Relaxed structures from a DFT study of a free-standing (100) film of 8 cation layers cut from polar orthorhombic (Pca21) HfO2; polar axis c, with 2 × (O replaced by 2 F) on each face per 25 Å² cell

They can include metastable forms, forms that only their symmetry keeps from distorting, and reference structures, such as a clean host or a free molecule. Many lattices were held, and may come from another functional. Learned potentials proposed many of the starting structures, and made any amorphous part.

A film (8 F, 16 Hf and 28 O atoms), relaxed in r2SCAN+rVV10:
52
Lattice="5.0147 0 0 0 5.0381 0 0 0 36.1" pbc="T T F"
F 0.419 3.427 6.989
F 2.63 2.386 7.773
F 2.944 4.907 7.796
F 0.428 0.633 8.337
Hf 1.343 3.753 8.613
Hf 3.643 1.247 9.151
O 4.689 3.07 9.573
O 2.252 5.019 10.174
O 2.333 2.493 10.283
O 4.628 0.564 10.842
Hf 3.671 3.759 11.34
Hf 1.35 1.235 11.698
O 0.366 3.077 12.2
O 2.724 5.011 12.762
O 2.712 2.493 12.896
O 0.372 0.555 13.446
Hf 1.345 3.754 13.957
Hf 3.673 1.235 14.306
O 4.649 3.073 14.815
O 2.301 5.014 15.366
O 2.303 2.494 15.511
O 4.649 0.553 16.059
Hf 3.672 3.755 16.571
Hf 1.345 1.236 16.916
O 0.369 3.072 17.427
O 2.716 5.015 17.976
O 2.716 2.496 18.123
O 0.369 0.553 18.672
Hf 1.346 3.755 19.183
Hf 3.673 1.236 19.529
O 4.65 3.073 20.04
O 2.304 5.014 20.588
O 2.302 2.495 20.733
O 4.65 0.555 21.285
Hf 3.674 3.755 21.794
Hf 1.346 1.236 22.142
O 0.373 3.075 22.653
O 2.714 5.013 23.203
O 2.726 2.493 23.337
O 0.368 0.559 23.899
Hf 1.352 3.755 24.401
Hf 3.673 1.242 24.76
O 4.63 3.085 25.257
O 2.335 5.013 25.816
O 2.254 2.501 25.925
O 4.691 0.553 26.526
Hf 3.645 3.768 26.948
Hf 1.345 1.236 27.486
F 0.431 3.155 27.761
F 2.947 2.39 28.303
F 2.632 4.907 28.326
F 0.422 0.913 29.111
